Relaxed crystal structures

MgCrTi(PO4)3 (R3c), relaxed in r2SCAN+U+rVV10:
{"group": "R3c", "cell": {"a": 8.497, "c": 20.4}, "sites": [["Mg", "6a", 0, 0, 0.0002], ["Cr", "6a", 0, 0, 0.1396], ["Ti", "6a", 0, 0, 0.3552], ["P", "18b", 0.0001, 0.2941, 0.2477], ["O", "18b", 0.0059, 0.1932, 0.3097], ["O", "18b", 0.0202, 0.183, 0.9243], ["O", "18b", 0.142, 0.4678, 0.8536], ["O", "18b", 0.1667, 0.4854, 0.2408]]}

CuNiCr2O8 (C2/m), relaxed in r2SCAN+U+rVV10:
{"group": "C2/m", "cell": {"a": 8.035, "b": 5.482, "c": 6.228, "beta": 91.81}, "sites": [["Cu", "2a", 0, 0, 0], ["Ni", "2c", 0, 0, 0.5], ["Cr", "4i", 0.3564, 0, 0.2559], ["O", "4i", 0.2347, 0, 0.0409], ["O", "4i", 0.2457, 0, 0.4665], ["O", "8j", 0.0246, 0.2487, 0.7433]]}

CuNiCr2O8 (P-1), relaxed in r2SCAN+U+rVV10:
{"group": "P-1", "cell": {"a": 4.82, "b": 4.946, "c": 6.233, "alpha": 92.89, "beta": 89.65, "gamma": 68.5}, "sites": [["Cu", "1a", 0, 0, 0], ["Ni", "1b", 0, 0, 0.5], ["Cr", "2i", 0.367, 0.3465, 0.256], ["O", "2i", 0.2356, 0.2401, 0.042], ["O", "2i", 0.2463, 0.2432, 0.4658], ["O", "2i", 0.7471, 0.2942, 0.7312], ["O", "2i", 0.2523, 0.8046, 0.7524]]}

InCr(BO3)2 (R-3), relaxed in r2SCAN+U+rVV10:
{"group": "R-3", "cell": {"a": 4.705, "c": 14.827}, "sites": [["In", "3a", 0, 0, 0], ["Cr", "3b", 0, 0, 0.5], ["B", "6c", 0, 0, 0.2444], ["O", "18f", 0.0197, 0.3016, 0.2459]]}

Mn2CrSbO6 (P21/c), relaxed in r2SCAN+U+rVV10:
{"group": "P2_1/c", "cell": {"a": 5.21, "b": 5.363, "c": 9.139, "beta": 124.24}, "sites": [["Mn", "4e", 0.2332, 0.0526, 0.7472], ["Cr", "2a", 0, 0, 0], ["Sb", "2d", 0.5, 0, 0.5], ["O", "4e", 0.1282, 0.1914, 0.4393], ["O", "4e", 0.2474, 0.6935, 0.4344], ["O", "4e", 0.3717, 0.0543, 0.2509]]}

Mn2CrSbO6 (R3), relaxed in r2SCAN+U+rVV10:
{"group": "R3", "cell": {"a": 5.204, "c": 14.382}, "sites": [["Mn", "3a", 0, 0, 0.36], ["Mn", "3a", 0, 0, 0.632], ["Cr", "3a", 0, 0, 0.1531], ["Sb", "3a", 0, 0, 0.8393], ["O", "9b", 0.3158, 0.0257, 0.2401], ["O", "9b", 0.6856, 0.9754, 0.7522]]}

YCrO3 (Pnma), relaxed in r2SCAN+U+rVV10:
{"group": "Pnma", "cell": {"a": 5.52, "b": 7.526, "c": 5.231}, "sites": [["Y", "4c", 0.0673, 0.25, 0.4822], ["Cr", "4a", 0, 0, 0], ["O", "4c", 0.4645, 0.25, 0.606], ["O", "8d", 0.1983, 0.5541, 0.6933]]}

InCrTeO6 (P-31c), relaxed in r2SCAN+U+rVV10:
{"group": "P-31c", "cell": {"a": 5.088, "c": 9.106}, "sites": [["In", "2b", 0, 0, 0], ["Cr", "2c", "1/3", "2/3", 0.25], ["Te", "2d", "2/3", "1/3", 0.25], ["O", "12i", 0.0074, 0.3593, 0.6345]]}

InCrTeO6 (P321), relaxed in r2SCAN+U+rVV10:
{"group": "P321", "cell": {"a": 8.678, "c": 4.68}, "sites": [["In", "3e", 0.3644, 0, 0], ["Cr", "3f", 0.696, 0, 0.5], ["Te", "1a", 0, 0, 0], ["Te", "2d", "1/3", "2/3", 0.5063], ["O", "6g", 0.1124, 0.9006, 0.769], ["O", "6g", 0.1219, 0.592, 0.7307], ["O", "6g", 0.2257, 0.7741, 0.2844]]}
